Relaxed structures from a DFT study of the reaction Br* + H* → HBr(g) (recombinative desorption) at two top atoms that surface each other across a trough (Ge-Br and Ge-H) on otherwise H-covered Si(110)

They can include metastable forms and reference structures, such as a clean host or a free molecule. Learned potentials proposed many of the starting structures, and made any amorphous part.

A slab (BrGe2H23Si58), relaxed in r2SCAN+rVV10 with the first 24 atoms held:
84
Lattice="11.5311 0 0 0 10.8716 0 0 0 22.5" pbc="T T F"
H 0 0.499 6
H 3.844 0.499 6
H 7.687 0.499 6
H 1.922 3.578 6
H 5.766 3.578 6
H 9.609 3.578 6
H 0 5.934 6
H 3.844 5.934 6
H 7.687 5.934 6
H 1.922 9.014 6
H 5.766 9.014 6
H 9.609 9.014 6
Si 0 1.359 7.217
Si 3.844 1.359 7.217
Si 7.687 1.359 7.217
Si 1.922 2.718 7.217
Si 5.766 2.718 7.217
Si 9.609 2.718 7.217
Si 0 6.795 7.217
Si 3.844 6.795 7.217
Si 7.687 6.795 7.217
Si 1.922 8.154 7.217
Si 5.766 8.154 7.217
Si 9.609 8.154 7.217
Si -0.001 0 9.128
Si 3.845 0 9.131
Si 7.686 0 9.13
Si 1.925 4.078 9.129
Si 5.765 4.078 9.132
Si 9.606 4.08 9.127
Si 0 5.43 9.126
Si 3.844 5.437 9.131
Si 7.686 5.436 9.131
Si 1.922 9.514 9.129
Si 5.765 9.511 9.133
Si 9.609 9.514 9.127
Si 7.688 1.365 11.047
Si 11.528 1.37 11.038
Si 1.922 2.721 11.048
Si 9.607 2.726 11.048
Si 0 6.783 11.044
Si 1.916 8.145 11.04
Si 9.614 8.145 11.037
Si 3.844 1.362 11.051
Si 5.766 2.722 11.058
Si 3.842 6.792 11.054
Si 7.688 6.794 11.052
Si 5.765 8.15 11.053
Si 1.903 9.514 12.947
Si 9.623 9.511 12.945
Si 7.697 10.855 12.947
Si 11.528 0.016 12.953
Si 1.921 4.072 12.973
Si 5.767 4.109 12.97
Si 9.607 4.077 12.974
Si 0 5.436 12.974
Si 3.833 5.439 12.98
Si 7.696 5.452 12.987
Si 5.769 9.506 12.975
Si 3.835 10.851 12.952
Ge 5.766 2.612 14.841
Si 3.784 1.308 14.882
Si 7.747 1.308 14.879
Si 11.528 1.366 14.877
Si 1.914 2.709 14.888
Si 9.614 2.712 14.887
Ge 3.826 6.833 14.921
Si 7.709 6.826 14.895
Si 11.524 6.814 14.877
Si 1.882 8.189 14.876
Si 5.792 8.168 14.905
Si 9.618 8.17 14.866
H 3.809 0.442 16.097
H 7.725 0.441 16.094
H 11.526 0.483 16.083
H 1.928 3.574 16.105
H 9.599 3.575 16.106
H 11.526 5.948 16.095
H 7.758 5.969 16.112
H 1.858 9.079 16.076
H 5.802 9.062 16.102
H 9.631 9.055 16.07
H 3.777 5.946 16.168
Br 5.772 3.797 16.883

A slab (Ge2H22Si58), relaxed in r2SCAN+rVV10 with the first 24 atoms held:
82
Lattice="11.5311 0 0 0 10.8716 0 0 0 22.5" pbc="T T F"
H 0 0.499 6
H 3.844 0.499 6
H 7.687 0.499 6
H 1.922 3.578 6
H 5.766 3.578 6
H 9.609 3.578 6
H 0 5.934 6
H 3.844 5.934 6
H 7.687 5.934 6
H 1.922 9.014 6
H 5.766 9.014 6
H 9.609 9.014 6
Si 0 1.359 7.217
Si 3.844 1.359 7.217
Si 7.687 1.359 7.217
Si 1.922 2.718 7.217
Si 5.766 2.718 7.217
Si 9.609 2.718 7.217
Si 0 6.795 7.217
Si 3.844 6.795 7.217
Si 7.687 6.795 7.217
Si 1.922 8.154 7.217
Si 5.766 8.154 7.217
Si 9.609 8.154 7.217
Si 3.844 0.002 9.137
Si 7.69 0.001 9.133
Si 11.529 -0.001 9.129
Si 1.919 4.076 9.131
Si 5.769 4.074 9.128
Si 9.608 4.077 9.132
Si 3.847 5.425 9.12
Si 7.687 5.437 9.13
Si 11.53 5.436 9.131
Si 1.922 9.517 9.129
Si 5.766 9.517 9.129
Si 9.609 9.514 9.128
Si 11.529 1.356 11.047
Si 1.92 2.709 11.044
Si 5.775 2.722 11.049
Si 3.843 6.812 11.024
Si 7.693 6.798 11.049
Si 11.522 6.799 11.049
Si 1.915 8.155 11.05
Si 3.852 1.361 11.058
Si 7.686 1.358 11.052
Si 9.608 2.721 11.055
Si 5.772 8.157 11.052
Si 9.605 8.166 11.052
Si 3.862 5.348 12.89
Si 3.848 0.033 13.007
Si 7.69 0.048 13.01
Si 11.521 0.01 12.979
Si 5.786 4.032 12.997
Si 1.9 4.056 12.968
Si 9.602 4.074 12.981
Si 7.673 5.432 12.957
Si 11.526 5.435 12.962
Si 1.932 9.536 12.953
Si 5.768 9.548 12.951
Si 9.596 9.531 12.971
Ge 3.871 6.93 14.625
Si 3.887 1.428 14.908
Si 7.611 1.441 14.918
Si 11.517 1.38 14.886
Si 1.921 2.699 14.884
Si 9.585 2.705 14.892
Si 7.72 6.785 14.879
Si 11.514 6.792 14.879
Si 1.876 8.164 14.892
Si 5.845 8.18 14.891
Si 9.614 8.159 14.877
Ge 5.733 2.946 15.135
H 3.82 0.515 16.094
H 7.687 0.518 16.094
H 11.522 0.489 16.088
H 1.9 3.616 16.067
H 9.628 3.605 16.087
H 7.698 5.939 16.108
H 11.523 5.936 16.103
H 1.965 9.023 16.108
H 5.742 9.036 16.108
H 9.614 9.016 16.101
